Relaxed surfaces of MgFeIr (Imma)

Miller indices refer to the conventional cell with roughly a = 4.8 Å, b = 5.3 Å, c = 6.9 Å. A slab's termination, or an adsorbate's site, needn't be the most stable one. Unless it was free, the lattice is the bulk crystal's, which may come from another functional.

A (101) slab (12 Fe, 12 Ir and 12 Mg atoms), relaxed in RPBE:
36
Lattice="5.5019 0 0 0 8.5315 0 0 0 26.4123" pbc="T T F"
Fe 4.126 3.69 7.215
Mg 1.375 2.145 7.863
Mg 4.126 6.529 7.917
Fe 4.126 2.005 8.915
Fe 1.375 6.371 9.042
Ir 2.754 4.264 9.143
Ir 5.498 4.264 9.143
Ir 0.059 8.509 9.268
Ir 2.691 8.509 9.268
Mg 1.375 2.113 10.733
Mg 4.126 6.348 10.749
Fe 1.375 4.998 11.137
Fe 4.126 0.671 11.158
Mg 4.126 3.537 11.643
Mg 1.375 7.822 11.746
Ir 0 1.396 13.206
Ir 2.751 1.396 13.206
Fe 1.375 3.533 13.177
Ir 0 5.662 13.206
Ir 2.751 5.662 13.206
Fe 4.126 7.791 13.236
Mg 4.126 3.502 14.666
Mg 1.375 7.787 14.769
Fe 1.375 2.121 15.254
Fe 4.126 6.326 15.275
Mg 4.126 0.68 15.679
Mg 1.375 4.976 15.664
Ir 2.81 2.815 17.145
Ir 5.442 2.815 17.145
Ir 0.003 7.06 17.27
Ir 2.748 7.06 17.27
Fe 4.126 4.953 17.37
Fe 1.375 0.787 17.497
Mg 4.126 0.648 18.549
Mg 1.375 4.795 18.495
Fe 1.375 7.634 19.198

A (101) slab with N added as an adsorbate (24 Fe, 24 Ir, 24 Mg and 1 N atoms, net moment 0.9 μB), relaxed in RPBE with the first 42 atoms held:
73
Lattice="5.5019 8.5315 0 -5.5019 8.5315 0 0 0 26.4123" pbc="T T F"
Fe -1.375 3.69 5.965
Fe -1.375 12.222 5.965
Mg 1.375 2.145 6.613
Mg 1.375 10.676 6.613
Mg -1.375 6.529 6.667
Mg 4.126 6.529 6.667
Fe -1.375 10.537 7.665
Fe 4.126 10.537 7.665
Fe 1.375 6.371 7.792
Fe 1.375 14.902 7.792
Ir -2.748 4.264 7.893
Ir -0.003 4.264 7.893
Ir -2.748 12.796 7.893
Ir -0.003 12.796 7.893
Ir -5.442 8.509 8.018
Ir -2.81 8.509 8.018
Ir 0.059 8.509 8.018
Ir 2.691 8.509 8.018
Mg -1.375 6.348 9.499
Mg -4.126 10.644 9.483
Mg 1.375 10.644 9.483
Mg -1.375 14.88 9.499
Fe 1.375 4.998 9.887
Fe -1.375 9.203 9.908
Fe 4.126 9.203 9.908
Fe 1.375 13.53 9.887
Mg -1.375 3.537 10.393
Mg -1.375 12.068 10.393
Mg -4.126 7.822 10.496
Mg 1.375 7.822 10.496
Fe 1.375 3.533 11.927
Fe 1.375 12.064 11.927
Ir 0 1.396 11.956
Ir -2.751 5.662 11.956
Ir 0 5.662 11.956
Ir 2.751 5.662 11.956
Fe -1.375 7.791 11.986
Fe 4.126 7.791 11.986
Ir -2.751 9.928 11.956
Ir 0 9.928 11.956
Ir 2.751 9.928 11.956
Ir 0 14.193 11.956
Mg -1.372 3.502 13.407
Mg -1.38 12.04 13.395
Mg -4.125 7.796 13.514
Mg 1.385 7.786 13.519
Fe -1.398 6.323 14.009
Fe 1.388 10.64 14.014
Fe -4.119 10.655 14
Fe -1.385 14.87 14.031
Mg 1.386 4.983 14.408
Mg 4.13 9.215 14.426
Mg 1.371 13.516 14.405
Mg -1.369 9.211 14.466
Ir -0.067 11.43 15.83
Ir -0.063 2.817 15.877
Ir 0.026 7.012 15.949
Ir -2.682 11.37 15.879
Ir 2.811 11.353 15.907
Ir -2.739 7.086 16.023
Ir 2.733 7.129 16.04
Ir 0.014 15.618 16.019
Fe -1.374 4.963 16.101
Fe -1.403 13.548 16.12
Fe -4.091 9.341 16.259
Fe 1.309 9.487 16.576
Mg 1.376 4.763 17.237
Mg 1.386 13.368 17.231
Mg 4.169 9.197 17.286
Mg -1.36 9.212 17.422
Fe 1.221 7.602 17.945
Fe -4.114 7.672 17.951
N 0.636 9.219 18.272

A (101) slab with O added as an adsorbate (24 Fe, 24 Ir, 24 Mg and 1 O atoms, net moment 0.2 μB), relaxed in RPBE with the first 42 atoms held:
73
Lattice="5.5019 8.5315 0 -5.5019 8.5315 0 0 0 26.4123" pbc="T T F"
Fe -1.375 3.69 5.965
Fe -1.375 12.222 5.965
Mg 1.375 2.145 6.613
Mg 1.375 10.676 6.613
Mg -1.375 6.529 6.667
Mg 4.126 6.529 6.667
Fe -1.375 10.537 7.665
Fe 4.126 10.537 7.665
Fe 1.375 6.371 7.792
Fe 1.375 14.902 7.792
Ir -2.748 4.264 7.893
Ir -0.003 4.264 7.893
Ir -2.748 12.796 7.893
Ir -0.003 12.796 7.893
Ir -5.442 8.509 8.018
Ir -2.81 8.509 8.018
Ir 0.059 8.509 8.018
Ir 2.691 8.509 8.018
Mg -1.375 6.348 9.499
Mg -4.126 10.644 9.483
Mg 1.375 10.644 9.483
Mg -1.375 14.88 9.499
Fe 1.375 4.998 9.887
Fe -1.375 9.203 9.908
Fe 4.126 9.203 9.908
Fe 1.375 13.53 9.887
Mg -1.375 3.537 10.393
Mg -1.375 12.068 10.393
Mg -4.126 7.822 10.496
Mg 1.375 7.822 10.496
Fe 1.375 3.533 11.927
Fe 1.375 12.064 11.927
Ir 0 1.396 11.956
Ir -2.751 5.662 11.956
Ir 0 5.662 11.956
Ir 2.751 5.662 11.956
Fe -1.375 7.791 11.986
Fe 4.126 7.791 11.986
Ir -2.751 9.928 11.956
Ir 0 9.928 11.956
Ir 2.751 9.928 11.956
Ir 0 14.193 11.956
Mg -1.373 3.507 13.413
Mg -1.378 12.039 13.413
Mg -4.127 7.791 13.517
Mg 1.375 7.773 13.487
Fe -1.377 6.33 14.014
Fe 1.375 10.637 14.012
Fe -4.126 10.66 14.007
Fe -1.374 14.862 14.014
Mg -1.378 9.221 14.421
Mg 4.129 9.222 14.421
Mg 1.375 13.507 14.417
Mg 1.376 4.977 14.516
Ir -0.071 2.817 15.897
Ir 0.001 7.13 15.945
Ir 2.75 7.131 15.944
Ir -2.679 11.348 15.897
Ir -0.059 11.358 15.905
Ir 2.809 11.358 15.905
Ir -2.754 7.068 16.026
Ir 0.004 15.6 16.026
Fe -1.366 4.972 16.095
Fe -1.384 13.503 16.094
Fe -4.126 9.333 16.242
Fe 1.376 9.297 16.185
Mg -1.37 9.188 17.29
Mg 4.121 9.188 17.29
Mg 1.375 13.339 17.252
Mg 1.376 4.544 17.521
Fe 1.376 7.354 17.979
Fe -4.126 7.638 17.953
O 1.377 5.908 18.923

A (101) slab (24 Fe, 24 Ir and 24 Mg atoms), relaxed in RPBE with the first 42 atoms held:
72
Lattice="5.5019 8.5315 0 -5.5019 8.5315 0 0 0 26.4123" pbc="T T F"
Fe -1.375 3.69 5.965
Fe -1.375 12.222 5.965
Mg 1.375 2.145 6.613
Mg 1.375 10.676 6.613
Mg -1.375 6.529 6.667
Mg 4.126 6.529 6.667
Fe -1.375 10.537 7.665
Fe 4.126 10.537 7.665
Fe 1.375 6.371 7.792
Fe 1.375 14.902 7.792
Ir -2.748 4.264 7.893
Ir -0.003 4.264 7.893
Ir -2.748 12.796 7.893
Ir -0.003 12.796 7.893
Ir -5.442 8.509 8.018
Ir -2.81 8.509 8.018
Ir 0.059 8.509 8.018
Ir 2.691 8.509 8.018
Mg -1.375 6.348 9.499
Mg -4.126 10.644 9.483
Mg 1.375 10.644 9.483
Mg -1.375 14.88 9.499
Fe 1.375 4.998 9.887
Fe -1.375 9.203 9.908
Fe 4.126 9.203 9.908
Fe 1.375 13.53 9.887
Mg -1.375 3.537 10.393
Mg -1.375 12.068 10.393
Mg -4.126 7.822 10.496
Mg 1.375 7.822 10.496
Fe 1.375 3.533 11.927
Fe 1.375 12.064 11.927
Ir 0 1.396 11.956
Ir -2.751 5.662 11.956
Ir 0 5.662 11.956
Ir 2.751 5.662 11.956
Fe -1.375 7.791 11.986
Fe 4.126 7.791 11.986
Ir -2.751 9.928 11.956
Ir 0 9.928 11.956
Ir 2.751 9.928 11.956
Ir 0 14.193 11.956
Mg -1.376 3.503 13.415
Mg -1.375 12.034 13.415
Mg -4.127 7.788 13.516
Mg 1.375 7.788 13.515
Fe -1.375 6.328 14.024
Fe -4.126 10.654 14.003
Fe 1.375 10.653 14.003
Fe -1.376 14.859 14.024
Mg 1.376 4.977 14.414
Mg -1.375 9.214 14.427
Mg 4.126 9.214 14.427
Mg 1.375 13.508 14.414
Ir -0.059 2.817 15.896
Ir -2.692 11.348 15.896
Ir -0.059 11.349 15.895
Ir 2.81 11.35 15.895
Ir -2.755 7.061 16.02
Ir 0.003 7.062 16.021
Ir 2.748 7.062 16.02
Ir 0.004 15.593 16.02
Fe -1.375 4.954 16.119
Fe -1.375 13.485 16.118
Fe -4.126 9.317 16.236
Fe 1.376 9.318 16.234
Mg 1.376 4.795 17.246
Mg 1.375 13.326 17.247
Mg -1.375 9.182 17.296
Mg 4.127 9.183 17.296
Fe -4.126 7.631 17.948
Fe 1.376 7.629 17.947
